Relaxed structures from a DFT study of SiMe3(OH) adsorbed on bare α-Al2O3(0001)

They can include metastable forms and reference structures, such as a clean host or a free molecule. Learned potentials proposed many of the starting structures, and made any amorphous part.

A slab (Al56C3H10O85Si), relaxed in r2SCAN+rVV10 with the first 35 atoms held:
155
Lattice="12.5758 0 0 -6.2879 10.891 0 0 0 28" pbc="T T F"
Al 0.001 0 5
Al 8.085 1.556 5
Al 3.594 3.112 5
Al -0.897 4.668 5
Al 7.187 6.224 5
Al 2.696 7.78 5
Al -1.796 9.335 5
O 11.002 0.59 5.137
O 1.299 1.069 5.137
O 3.871 1.453 5.137
O 6.511 2.146 5.137
O 9.383 2.625 5.137
O -0.621 3.009 5.137
O 2.019 3.702 5.137
O 4.892 4.181 5.137
O 7.464 4.565 5.137
O -2.472 5.258 5.137
O 0.401 5.737 5.137
O 2.972 6.121 5.137
O 5.612 6.814 5.137
O -4.091 7.293 5.137
O -1.519 7.677 5.137
O 1.121 8.369 5.137
O 3.994 8.848 5.137
O 6.565 9.233 5.137
O -3.37 9.925 5.137
O -0.498 10.404 5.137
O 2.074 10.789 5.137
Al 5.391 1.038 6.002
Al 0.899 2.594 6.002
Al 8.984 4.149 6.002
Al 4.492 5.705 6.002
Al 0.001 7.261 6.002
Al -4.49 8.817 6.002
Al 3.594 10.373 6.002
Al 2.695 0.521 6.284
Al 10.782 2.075 6.284
Al 6.288 3.631 6.284
Al 1.797 5.185 6.284
Al -2.694 6.742 6.284
Al 5.391 8.298 6.284
Al 0.899 9.854 6.283
O 4.278 0.061 7.282
O 6.794 0.561 7.284
O 9.592 0.934 7.284
O -0.218 1.617 7.279
O 2.302 2.116 7.278
O 5.103 2.491 7.283
O 7.869 3.174 7.283
O 10.38 3.674 7.277
O 0.611 4.048 7.278
O 3.384 4.734 7.277
O 5.896 5.23 7.282
O 8.695 5.603 7.282
O -1.114 6.284 7.282
O 1.403 6.785 7.282
O 4.205 7.161 7.285
O 6.972 7.84 7.282
O -3.087 8.339 7.284
O -0.287 8.713 7.283
O 2.48 9.397 7.285
O 4.996 9.896 7.283
O -4.777 10.263 7.276
Al 0.008 0.003 8.173
Al 8.084 1.559 8.18
Al 3.589 3.116 8.177
Al -0.898 4.661 8.174
Al 7.188 6.224 8.179
Al 2.695 7.778 8.18
Al -1.796 9.336 8.179
Al 5.387 1.04 8.581
Al 0.901 2.594 8.608
Al 8.984 4.15 8.579
Al 4.493 5.704 8.58
Al 0 7.257 8.576
Al -4.49 8.818 8.58
Al 3.597 10.375 8.574
O 8.382 0.102 9.488
O 11.169 0.474 9.484
O 1.112 0.956 9.453
O 3.883 1.66 9.479
O 6.683 2.031 9.48
O 9.2 2.537 9.486
O -0.624 3.225 9.456
O 2.21 3.599 9.454
O 4.709 4.095 9.485
O 7.479 4.77 9.484
O -2.306 5.141 9.485
O 0.216 5.648 9.479
O 2.988 6.327 9.485
O 5.785 6.699 9.482
O 8.301 7.202 9.483
O -1.501 7.88 9.484
O 1.289 8.251 9.484
O 3.809 8.765 9.488
O 6.58 9.434 9.481
O -3.199 9.81 9.484
O -0.683 10.314 9.48
Al 2.68 0.538 10.48
Al 10.806 2.081 10.477
Al 6.28 3.63 10.479
Al 1.792 5.163 10.476
Al -2.69 6.737 10.479
Al 5.396 8.302 10.479
Al 0.895 9.855 10.479
Al 0.013 0.022 10.751
Al 8.089 1.56 10.762
Al 3.568 3.106 10.761
Al -0.88 4.65 10.755
Al 7.187 6.224 10.762
Al 2.694 7.771 10.764
Al -1.801 9.343 10.76
O 6.965 0.451 11.623
O 9.613 1.145 11.627
O -0.378 1.539 11.61
O 2.44 2.009 11.601
O 5.102 2.699 11.622
O 7.683 3.08 11.626
O -2.01 3.558 11.633
O 0.635 4.226 11.597
O 3.19 4.632 11.636
O 6.07 5.115 11.625
O 8.708 5.812 11.626
O -1.294 6.178 11.623
O 1.575 6.662 11.627
O 4.218 7.366 11.624
O 6.787 7.747 11.627
O -2.91 8.224 11.625
O -0.28 8.924 11.621
O 2.291 9.299 11.621
O 5.181 9.792 11.625
O -4.768 10.477 11.627
O -2.203 10.864 11.626
Al 5.387 1.041 11.735
Al 8.986 4.151 11.702
Al 4.492 5.703 11.718
Al -0.002 7.261 11.691
Al -4.487 8.816 11.717
Al 3.595 10.369 11.668
Al 0.898 2.592 12.069
H 10.36 2.006 13.756
H 6.224 10.675 13.816
O 0.769 2.811 13.928
H 0.803 3.767 14.065
H 1.417 0.04 14.745
C 0.33 0.146 14.769
C 10.634 2.256 14.785
H 10.408 3.314 14.95
Si -0.152 1.901 15.077
H 10.007 1.674 15.466
H 6.23 10.398 15.566
C 0.432 2.541 16.722
H 0.265 3.617 16.819
H 1.495 2.348 16.874
H -0.115 2.058 17.535

A slab (Al56C3H10O85Si), relaxed in r2SCAN+rVV10 with the first 35 atoms held:
155
Lattice="12.5758 0 0 -6.2879 10.891 0 0 0 28" pbc="T T F"
Al 0.001 0 5
Al 8.085 1.556 5
Al 3.594 3.112 5
Al -0.897 4.668 5
Al 7.187 6.224 5
Al 2.696 7.78 5
Al -1.796 9.335 5
O 11.002 0.59 5.137
O 1.299 1.069 5.137
O 3.871 1.453 5.137
O 6.511 2.146 5.137
O 9.383 2.625 5.137
O -0.621 3.009 5.137
O 2.019 3.702 5.137
O 4.892 4.181 5.137
O 7.464 4.565 5.137
O -2.472 5.258 5.137
O 0.401 5.737 5.137
O 2.972 6.121 5.137
O 5.612 6.814 5.137
O -4.091 7.293 5.137
O -1.519 7.677 5.137
O 1.121 8.369 5.137
O 3.994 8.848 5.137
O 6.565 9.233 5.137
O -3.37 9.925 5.137
O -0.498 10.404 5.137
O 2.074 10.789 5.137
Al 5.391 1.038 6.002
Al 0.899 2.594 6.002
Al 8.984 4.149 6.002
Al 4.492 5.705 6.002
Al 0.001 7.261 6.002
Al -4.49 8.817 6.002
Al 3.594 10.373 6.002
Al 2.696 0.519 6.284
Al 10.779 2.076 6.284
Al 6.291 3.631 6.284
Al 1.796 5.187 6.284
Al -2.695 6.74 6.284
Al 5.391 8.298 6.284
Al 0.899 9.854 6.284
O 4.277 0.062 7.284
O 6.794 0.561 7.283
O 9.595 0.928 7.277
O -0.214 1.616 7.283
O 2.301 2.116 7.283
O 5.101 2.491 7.283
O 7.868 3.174 7.278
O 10.387 3.671 7.278
O 0.611 4.046 7.282
O 3.377 4.729 7.284
O 5.887 5.231 7.277
O 8.697 5.604 7.277
O -1.108 6.29 7.277
O 1.405 6.785 7.283
O 4.202 7.158 7.283
O 6.97 7.84 7.283
O -3.089 8.341 7.283
O -0.287 8.715 7.284
O 2.48 9.396 7.282
O 4.997 9.895 7.284
O -4.779 10.269 7.284
Al 8.092 1.559 8.176
Al 3.593 3.112 8.179
Al -0.902 4.672 8.175
Al 7.188 6.217 8.173
Al 2.695 7.781 8.18
Al -1.795 9.335 8.179
Al -6.288 10.89 8.18
Al 5.394 1.039 8.578
Al 0.896 2.595 8.577
Al 8.985 4.149 8.608
Al 4.492 5.706 8.575
Al 0 7.261 8.581
Al -4.49 8.813 8.58
Al 3.593 10.374 8.579
O 7.457 4.784 9.45
O 8.381 0.1 9.487
O 11.17 0.474 9.488
O 1.113 0.98 9.485
O 3.888 1.66 9.483
O 6.682 2.031 9.477
O 9.2 2.512 9.454
O -0.605 3.213 9.479
O 2.189 3.584 9.482
O 4.708 4.096 9.487
O -2.283 5.153 9.457
O 0.218 5.649 9.482
O 2.989 6.325 9.486
O 5.774 6.697 9.488
O 8.299 7.202 9.479
O -1.505 7.882 9.485
O 1.293 8.255 9.482
O 3.808 8.76 9.483
O 6.58 9.437 9.483
O -3.2 9.809 9.482
O -0.682 10.316 9.484
Al 2.696 0.517 10.479
Al 10.765 2.093 10.479
Al 6.315 3.636 10.471
Al 1.788 5.186 10.479
Al -2.702 6.718 10.483
Al 5.393 8.295 10.48
Al 0.901 9.861 10.48
Al -0.003 0.004 10.763
Al 8.094 1.584 10.759
Al 3.599 3.112 10.76
Al -0.92 4.664 10.757
Al 7.204 6.205 10.752
Al 2.692 7.782 10.763
Al -1.798 9.327 10.761
O 6.975 0.46 11.624
O 9.603 1.15 11.641
O -0.405 1.527 11.628
O 2.478 2.002 11.622
O 5.123 2.7 11.623
O 7.707 3.113 11.591
O -2.039 3.563 11.603
O 0.612 4.255 11.621
O 3.188 4.633 11.623
O 6.071 5.115 11.637
O 8.71 5.779 11.604
O -1.302 6.187 11.633
O 1.575 6.671 11.625
O 4.214 7.37 11.625
O 6.79 7.734 11.625
O -2.916 8.218 11.627
O -0.275 8.923 11.626
O 2.292 9.305 11.626
O 5.171 9.781 11.625
O -4.768 10.475 11.623
O -2.196 10.856 11.623
Al 5.392 1.036 11.713
Al 0.9 2.595 11.702
Al 4.489 5.707 11.674
Al -0.003 7.26 11.724
Al -4.492 8.812 11.723
Al 3.593 10.377 11.7
Al 8.992 4.152 12.063
H 6.082 3.372 13.752
H 7.069 6.308 13.846
O 9.089 4.039 13.931
H 9.803 3.435 14.165
H 6.786 2.163 14.835
C 6.462 3.206 14.764
C 7.444 6.137 14.859
H 8.324 6.768 15.002
Si 7.864 4.357 15.11
H 5.644 3.356 15.474
H 6.674 6.457 15.564
C 8.703 4.013 16.733
H 9.027 2.972 16.809
H 9.574 4.656 16.882
H 8.014 4.195 17.56

A slab (Al56C3H10O85Si), relaxed in r2SCAN+rVV10 with the first 35 atoms held:
155
Lattice="12.5758 0 0 -6.2879 10.891 0 0 0 28" pbc="T T F"
Al 0.001 0 5
Al 8.085 1.556 5
Al 3.594 3.112 5
Al -0.897 4.668 5
Al 7.187 6.224 5
Al 2.696 7.78 5
Al -1.796 9.335 5
O 11.002 0.59 5.137
O 1.299 1.069 5.137
O 3.871 1.453 5.137
O 6.511 2.146 5.137
O 9.383 2.625 5.137
O -0.621 3.009 5.137
O 2.019 3.702 5.137
O 4.892 4.181 5.137
O 7.464 4.565 5.137
O -2.472 5.258 5.137
O 0.401 5.737 5.137
O 2.972 6.121 5.137
O 5.612 6.814 5.137
O -4.091 7.293 5.137
O -1.519 7.677 5.137
O 1.121 8.369 5.137
O 3.994 8.848 5.137
O 6.565 9.233 5.137
O -3.37 9.925 5.137
O -0.498 10.404 5.137
O 2.074 10.789 5.137
Al 5.391 1.038 6.002
Al 0.899 2.594 6.002
Al 8.984 4.149 6.002
Al 4.492 5.705 6.002
Al 0.001 7.261 6.002
Al -4.49 8.817 6.002
Al 3.594 10.373 6.002
Al 2.695 0.521 6.284
Al 10.782 2.075 6.284
Al 6.288 3.631 6.284
Al 1.796 5.185 6.285
Al -2.694 6.741 6.284
Al 5.391 8.299 6.284
Al 0.899 9.854 6.283
O 4.277 0.06 7.283
O 6.792 0.561 7.283
O 9.593 0.934 7.283
O -0.217 1.618 7.277
O 2.302 2.116 7.278
O 5.102 2.491 7.283
O 7.868 3.173 7.284
O 10.379 3.675 7.277
O 0.611 4.048 7.278
O 3.383 4.734 7.277
O 5.895 5.229 7.282
O 8.694 5.603 7.283
O -1.113 6.285 7.282
O 1.404 6.786 7.284
O 4.205 7.159 7.284
O 6.972 7.839 7.283
O -3.087 8.339 7.284
O -0.287 8.713 7.283
O 2.481 9.397 7.284
O 4.997 9.895 7.283
O -4.777 10.262 7.277
Al 0.006 0.004 8.173
Al 8.086 1.557 8.179
Al 3.588 3.116 8.176
Al -0.898 4.662 8.175
Al 7.186 6.222 8.179
Al 2.697 7.78 8.18
Al -1.795 9.335 8.179
Al 5.387 1.04 8.578
Al 0.899 2.594 8.608
Al 8.984 4.149 8.581
Al 4.491 5.704 8.579
Al 0.002 7.257 8.577
Al -4.491 8.816 8.575
Al 3.597 10.375 8.58
O 1.113 0.954 9.45
O 8.377 0.104 9.482
O 11.174 0.474 9.479
O 3.884 1.659 9.477
O 6.679 2.03 9.484
O 9.199 2.535 9.485
O -0.625 3.226 9.456
O 2.209 3.599 9.454
O 4.707 4.096 9.488
O 7.477 4.771 9.482
O -2.305 5.143 9.482
O 0.216 5.649 9.479
O 2.989 6.324 9.488
O 5.782 6.697 9.483
O 8.3 7.205 9.486
O -1.502 7.882 9.482
O 1.291 8.252 9.485
O 3.809 8.759 9.483
O 6.585 9.431 9.488
O -3.205 9.808 9.488
O -0.685 10.316 9.483
Al 2.678 0.539 10.472
Al 10.805 2.08 10.483
Al 6.281 3.629 10.48
Al 1.789 5.165 10.479
Al -2.689 6.735 10.479
Al 5.392 8.302 10.48
Al 0.901 9.856 10.479
Al 0.009 0.024 10.752
Al 8.093 1.559 10.761
Al 3.566 3.106 10.759
Al -0.883 4.65 10.757
Al 7.186 6.219 10.763
Al 2.694 7.775 10.763
Al -1.799 9.34 10.76
O 6.969 0.449 11.623
O 9.613 1.145 11.627
O -0.376 1.542 11.604
O 2.435 2.006 11.591
O 5.099 2.699 11.624
O 7.682 3.079 11.625
O -2.011 3.558 11.633
O 0.63 4.231 11.603
O 3.187 4.629 11.641
O 6.068 5.112 11.626
O 8.707 5.808 11.625
O -1.294 6.181 11.621
O 1.576 6.665 11.628
O 4.216 7.367 11.625
O 6.783 7.743 11.625
O -2.91 8.224 11.623
O -0.277 8.924 11.622
O 2.297 9.303 11.623
O 5.18 9.792 11.624
O -4.769 10.48 11.638
O -2.204 10.865 11.623
Al 5.391 1.04 11.713
Al 8.986 4.147 11.723
Al 4.489 5.702 11.699
Al -0.001 7.26 11.702
Al -4.491 8.813 11.673
Al 3.598 10.374 11.723
Al 0.892 2.599 12.064
H 3.019 0.466 13.755
H 6.27 10.743 13.833
O 0.937 2.735 13.931
H 1.108 3.654 14.169
C -0.059 0.256 14.847
C 2.969 0.873 14.769
H 3.711 1.672 14.848
H 11.528 0.698 14.992
Si 1.269 1.512 15.108
H 3.242 0.085 15.476
H 6.339 10.316 15.549
C 1.139 2.406 16.733
H 1.875 3.21 16.812
H 0.145 2.834 16.878
H 1.325 1.717 17.56

A slab (Al56C3H10O85Si), relaxed in r2SCAN+rVV10 with the first 35 atoms held:
155
Lattice="12.5758 0 0 -6.2879 10.891 0 0 0 28" pbc="T T F"
Al 0.001 0 5
Al 8.085 1.556 5
Al 3.594 3.112 5
Al -0.897 4.668 5
Al 7.187 6.224 5
Al 2.696 7.78 5
Al -1.796 9.335 5
O 11.002 0.59 5.137
O 1.299 1.069 5.137
O 3.871 1.453 5.137
O 6.511 2.146 5.137
O 9.383 2.625 5.137
O -0.621 3.009 5.137
O 2.019 3.702 5.137
O 4.892 4.181 5.137
O 7.464 4.565 5.137
O -2.472 5.258 5.137
O 0.401 5.737 5.137
O 2.972 6.121 5.137
O 5.612 6.814 5.137
O -4.091 7.293 5.137
O -1.519 7.677 5.137
O 1.121 8.369 5.137
O 3.994 8.848 5.137
O 6.565 9.233 5.137
O -3.37 9.925 5.137
O -0.498 10.404 5.137
O 2.074 10.789 5.137
Al 5.391 1.038 6.002
Al 0.899 2.594 6.002
Al 8.984 4.149 6.002
Al 4.492 5.705 6.002
Al 0.001 7.261 6.002
Al -4.49 8.817 6.002
Al 3.594 10.373 6.002
Al 2.695 0.521 6.284
Al 10.782 2.075 6.284
Al 6.288 3.631 6.284
Al 1.796 5.185 6.285
Al -2.694 6.741 6.284
Al 5.391 8.299 6.284
Al 0.899 9.854 6.283
O 4.277 0.06 7.283
O 6.792 0.561 7.283
O 9.593 0.934 7.283
O -0.217 1.618 7.277
O 2.302 2.116 7.278
O 5.102 2.491 7.283
O 7.868 3.173 7.284
O 10.379 3.675 7.277
O 0.611 4.048 7.278
O 3.383 4.734 7.277
O 5.895 5.229 7.282
O 8.694 5.603 7.283
O -1.113 6.285 7.282
O 1.404 6.786 7.283
O 4.205 7.159 7.284
O 6.972 7.839 7.283
O -3.087 8.339 7.284
O -0.286 8.714 7.283
O 2.48 9.397 7.284
O 4.997 9.895 7.283
O -4.777 10.262 7.277
Al 0.006 0.005 8.172
Al 8.086 1.557 8.179
Al 3.588 3.116 8.176
Al -0.898 4.662 8.175
Al 7.186 6.222 8.179
Al 2.697 7.78 8.18
Al -1.795 9.335 8.179
Al 5.387 1.04 8.578
Al 0.899 2.595 8.608
Al 8.984 4.149 8.581
Al 4.491 5.704 8.579
Al 0.002 7.257 8.577
Al -4.491 8.816 8.575
Al 3.597 10.375 8.58
O 1.113 0.954 9.45
O 8.377 0.104 9.482
O 11.174 0.475 9.479
O 3.884 1.659 9.477
O 6.679 2.03 9.483
O 9.199 2.535 9.485
O -0.625 3.226 9.456
O 2.209 3.599 9.454
O 4.707 4.096 9.487
O 7.477 4.771 9.481
O -2.305 5.144 9.482
O 0.216 5.649 9.479
O 2.989 6.325 9.488
O 5.782 6.697 9.483
O 8.3 7.205 9.486
O -1.502 7.882 9.482
O 1.291 8.253 9.484
O 3.809 8.759 9.483
O 6.585 9.431 9.488
O -3.205 9.808 9.488
O -0.685 10.316 9.483
Al 2.678 0.539 10.472
Al 10.805 2.08 10.482
Al 6.281 3.629 10.48
Al 1.789 5.165 10.479
Al -2.689 6.735 10.479
Al 5.392 8.302 10.48
Al 0.901 9.856 10.479
Al 0.009 0.025 10.751
Al 8.093 1.559 10.761
Al 3.566 3.106 10.759
Al -0.883 4.65 10.757
Al 7.186 6.22 10.763
Al 2.694 7.775 10.763
Al -1.799 9.34 10.761
O 6.969 0.449 11.623
O 9.613 1.145 11.627
O -0.375 1.542 11.603
O 2.435 2.007 11.591
O 5.099 2.699 11.624
O 7.682 3.079 11.625
O -2.011 3.558 11.633
O 0.631 4.231 11.603
O 3.187 4.629 11.641
O 6.068 5.112 11.626
O 8.707 5.808 11.625
O -1.294 6.181 11.621
O 1.576 6.665 11.628
O 4.216 7.367 11.625
O 6.782 7.743 11.625
O -2.91 8.224 11.623
O -0.277 8.924 11.622
O 2.297 9.303 11.623
O 5.179 9.793 11.624
O -4.77 10.48 11.637
O -2.204 10.865 11.624
Al 5.391 1.04 11.713
Al 8.986 4.147 11.723
Al 4.489 5.702 11.7
Al -0.001 7.26 11.702
Al -4.491 8.813 11.672
Al 3.598 10.374 11.722
Al 0.892 2.599 12.064
H 2.983 0.447 13.759
H 6.232 10.732 13.818
O 0.931 2.729 13.931
H 1.108 3.644 14.177
C -0.117 0.262 14.825
C 2.922 0.832 14.781
H 11.477 0.727 14.935
H 3.678 1.615 14.893
Si 1.229 1.494 15.106
H 3.169 0.023 15.474
H 6.244 10.33 15.542
C 1.091 2.383 16.733
H 1.838 3.175 16.827
H 0.102 2.825 16.867
H 1.256 1.687 17.559

A slab (Al56C3H10O85Si), relaxed in r2SCAN+rVV10 with the first 35 atoms held:
155
Lattice="12.5758 0 0 -6.2879 10.891 0 0 0 28" pbc="T T F"
Al 0.001 0 5
Al 8.085 1.556 5
Al 3.594 3.112 5
Al -0.897 4.668 5
Al 7.187 6.224 5
Al 2.696 7.78 5
Al -1.796 9.335 5
O 11.002 0.59 5.137
O 1.299 1.069 5.137
O 3.871 1.453 5.137
O 6.511 2.146 5.137
O 9.383 2.625 5.137
O -0.621 3.009 5.137
O 2.019 3.702 5.137
O 4.892 4.181 5.137
O 7.464 4.565 5.137
O -2.472 5.258 5.137
O 0.401 5.737 5.137
O 2.972 6.121 5.137
O 5.612 6.814 5.137
O -4.091 7.293 5.137
O -1.519 7.677 5.137
O 1.121 8.369 5.137
O 3.994 8.848 5.137
O 6.565 9.233 5.137
O -3.37 9.925 5.137
O -0.498 10.404 5.137
O 2.074 10.789 5.137
Al 5.391 1.038 6.002
Al 0.899 2.594 6.002
Al 8.984 4.149 6.002
Al 4.492 5.705 6.002
Al 0.001 7.261 6.002
Al -4.49 8.817 6.002
Al 3.594 10.373 6.002
Al 2.695 0.523 6.282
Al 10.781 2.076 6.286
Al 6.289 3.629 6.287
Al 1.796 5.187 6.286
Al -2.693 6.739 6.279
Al 5.388 8.299 6.281
Al 0.902 9.857 6.283
O 4.273 0.065 7.288
O 6.793 0.563 7.279
O 9.595 0.937 7.284
O -0.211 1.618 7.282
O 2.301 2.122 7.283
O 5.095 2.486 7.295
O 7.869 3.177 7.279
O 10.38 3.678 7.272
O 0.62 4.05 7.287
O 3.372 4.734 7.288
O 5.888 5.227 7.283
O 8.692 5.603 7.281
O -1.11 6.286 7.278
O 1.408 6.79 7.283
O 4.205 7.16 7.284
O 6.97 7.833 7.282
O -3.086 8.329 7.268
O -0.28 8.708 7.272
O 2.483 9.402 7.284
O 4.999 9.896 7.282
O -4.779 10.262 7.274
Al 0.005 0 8.171
Al 8.082 1.564 8.18
Al 3.584 3.119 8.18
Al -0.9 4.667 8.171
Al 7.182 6.21 8.18
Al 2.7 7.787 8.181
Al -1.782 9.322 8.153
Al 5.393 1.04 8.605
Al 0.891 2.606 8.623
Al 8.986 4.152 8.584
Al 4.486 5.709 8.584
Al 0.013 7.258 8.581
Al -4.501 8.787 8.553
Al 3.599 10.388 8.583
O -0.635 3.24 9.439
O -3.191 9.764 9.419
O -0.677 10.292 9.447
O 8.378 0.116 9.481
O 11.195 0.488 9.473
O 1.153 0.971 9.46
O 3.822 1.673 9.5
O 6.688 2.042 9.465
O 9.201 2.544 9.486
O 2.201 3.559 9.533
O 4.697 4.091 9.477
O 7.471 4.773 9.479
O -2.304 5.154 9.477
O 0.225 5.654 9.473
O 2.987 6.335 9.49
O 5.78 6.704 9.487
O 8.3 7.199 9.48
O -1.493 7.879 9.478
O 1.296 8.266 9.487
O 3.817 8.774 9.482
O 6.602 9.444 9.483
Al 2.721 0.415 10.301
Al 10.813 2.097 10.476
Al 6.274 3.621 10.473
Al 1.784 5.178 10.503
Al -2.687 6.742 10.475
Al 5.4 8.328 10.476
Al 0.899 9.881 10.481
Al -0.877 4.666 10.744
Al -1.767 9.342 10.733
Al 0.032 0.074 10.764
Al 8.081 1.564 10.764
Al 3.567 3.134 10.779
Al 7.189 6.225 10.762
Al 2.696 7.797 10.763
O 4.087 0.018 11.493
O 6.942 0.466 11.615
O 9.619 1.158 11.618
O -0.334 1.596 11.57
O 5.086 2.685 11.587
O 7.677 3.088 11.629
O -2.003 3.574 11.632
O 0.632 4.247 11.581
O 3.206 4.668 11.627
O 6.065 5.117 11.625
O 8.71 5.814 11.623
O -1.294 6.199 11.615
O 1.582 6.689 11.635
O 4.223 7.404 11.628
O 6.793 7.761 11.62
O -2.91 8.255 11.606
O -0.276 8.938 11.642
O 2.306 9.33 11.622
O 5.208 9.825 11.623
O -4.709 10.525 11.58
Al 8.988 4.151 11.74
Al 4.501 5.743 11.715
Al 0.002 7.27 11.735
Al -4.491 8.843 11.678
Al 3.618 10.391 11.741
Al 5.386 1.046 11.997
O 2.483 2.175 12.197
Al 0.649 2.741 12.427
O 4.737 1.179 13.741
Si 3.118 1.901 13.715
H 4.676 0.301 14.136
H 4.467 3.836 14.226
C 0.157 2.925 14.328
H -3.649 10.461 14.322
H 1.159 0.513 14.386
H -0.376 3.883 14.374
H 2.747 4.261 14.357
C 2.222 0.539 14.614
H -0.574 2.151 14.583
C 3.488 3.494 14.575
H 0.89 2.947 15.135
H 2.333 0.649 15.696
H 3.55 3.352 15.657

A slab (Al56C3H10O85Si), relaxed in r2SCAN+rVV10 with the first 35 atoms held:
155
Lattice="12.5758 0 0 -6.2879 10.891 0 0 0 28" pbc="T T F"
Al 0.001 0 5
Al 8.085 1.556 5
Al 3.594 3.112 5
Al -0.897 4.668 5
Al 7.187 6.224 5
Al 2.696 7.78 5
Al -1.796 9.335 5
O 11.002 0.59 5.137
O 1.299 1.069 5.137
O 3.871 1.453 5.137
O 6.511 2.146 5.137
O 9.383 2.625 5.137
O -0.621 3.009 5.137
O 2.019 3.702 5.137
O 4.892 4.181 5.137
O 7.464 4.565 5.137
O -2.472 5.258 5.137
O 0.401 5.737 5.137
O 2.972 6.121 5.137
O 5.612 6.814 5.137
O -4.091 7.293 5.137
O -1.519 7.677 5.137
O 1.121 8.369 5.137
O 3.994 8.848 5.137
O 6.565 9.233 5.137
O -3.37 9.925 5.137
O -0.498 10.404 5.137
O 2.074 10.789 5.137
Al 5.391 1.038 6.002
Al 0.899 2.594 6.002
Al 8.984 4.149 6.002
Al 4.492 5.705 6.002
Al 0.001 7.261 6.002
Al -4.49 8.817 6.002
Al 3.594 10.373 6.002
Al 2.696 0.522 6.282
Al 10.782 2.076 6.286
Al 6.289 3.629 6.286
Al 1.796 5.187 6.286
Al -2.693 6.739 6.279
Al 5.389 8.299 6.281
Al 0.901 9.856 6.283
O 4.273 0.065 7.288
O 6.792 0.562 7.279
O 9.594 0.938 7.284
O -0.212 1.618 7.281
O 2.301 2.123 7.283
O 5.095 2.487 7.296
O 7.87 3.177 7.278
O 10.381 3.678 7.272
O 0.622 4.049 7.287
O 3.371 4.734 7.288
O 5.889 5.228 7.283
O 8.693 5.602 7.28
O -1.11 6.285 7.279
O 1.409 6.789 7.284
O 4.204 7.159 7.285
O 6.969 7.833 7.282
O -3.087 8.329 7.269
O -0.28 8.709 7.274
O 2.483 9.402 7.283
O 4.998 9.896 7.279
O -4.778 10.262 7.273
Al 0.004 -0.001 8.166
Al 8.082 1.564 8.178
Al 3.583 3.12 8.181
Al -0.898 4.667 8.172
Al 7.185 6.21 8.18
Al 2.699 7.789 8.182
Al -1.783 9.322 8.156
Al 5.393 1.04 8.605
Al 0.891 2.606 8.623
Al 8.989 4.152 8.581
Al 4.485 5.71 8.58
Al 0.013 7.257 8.585
Al -4.502 8.788 8.557
Al 3.598 10.387 8.582
O -0.634 3.24 9.439
O -3.189 9.767 9.422
O 8.378 0.115 9.481
O 11.193 0.487 9.468
O 1.152 0.969 9.454
O 3.821 1.67 9.501
O 6.694 2.043 9.458
O 9.202 2.546 9.488
O 2.201 3.557 9.537
O 4.696 4.096 9.475
O 7.474 4.772 9.479
O -2.304 5.153 9.479
O 0.226 5.651 9.475
O 2.99 6.331 9.497
O 5.778 6.702 9.49
O 8.299 7.197 9.477
O -1.495 7.881 9.478
O 1.298 8.266 9.486
O 3.816 8.773 9.48
O 6.596 9.444 9.475
O -0.681 10.298 9.457
Al 2.715 0.415 10.301
Al 10.815 2.096 10.473
Al 6.279 3.62 10.464
Al 1.783 5.173 10.511
Al -2.686 6.745 10.474
Al 5.4 8.33 10.474
Al 0.899 9.88 10.482
Al -0.874 4.666 10.747
Al -1.772 9.345 10.742
Al 0.028 0.068 10.754
Al 8.081 1.563 10.763
Al 3.572 3.13 10.782
Al 7.192 6.227 10.764
Al 2.694 7.797 10.764
O 4.07 0.02 11.521
O 6.944 0.467 11.616
O 9.619 1.157 11.619
O -0.334 1.59 11.559
O 5.105 2.676 11.556
O 7.681 3.087 11.633
O -1.999 3.572 11.632
O 0.631 4.242 11.591
O 3.209 4.661 11.636
O 6.069 5.116 11.623
O 8.712 5.815 11.623
O -1.293 6.2 11.615
O 1.58 6.688 11.637
O 4.224 7.406 11.625
O 6.795 7.764 11.62
O -2.912 8.254 11.608
O -0.275 8.938 11.637
O 2.306 9.33 11.623
O 5.206 9.825 11.621
O -4.716 10.521 11.569
Al 8.993 4.152 11.722
Al 4.503 5.743 11.675
Al -4.49 8.844 11.713
Al 3.617 10.39 11.742
Al 0.002 7.272 11.753
Al 5.381 1.031 11.994
O 2.484 2.17 12.197
Al 0.647 2.728 12.425
O 4.776 1.291 13.741
Si 3.087 1.819 13.712
H 1.248 0.223 14.208
H 5.306 1.982 14.158
H -3.437 10.347 14.156
C 0.138 2.861 14.326
H -0.87 2.431 14.364
H 4.204 3.896 14.374
C 2.294 0.337 14.484
H 0.036 3.922 14.578
H 2.468 4.066 14.573
C 3.299 3.377 14.706
H 0.701 2.399 15.137
H 2.368 0.395 15.573
H 3.399 3.161 15.773
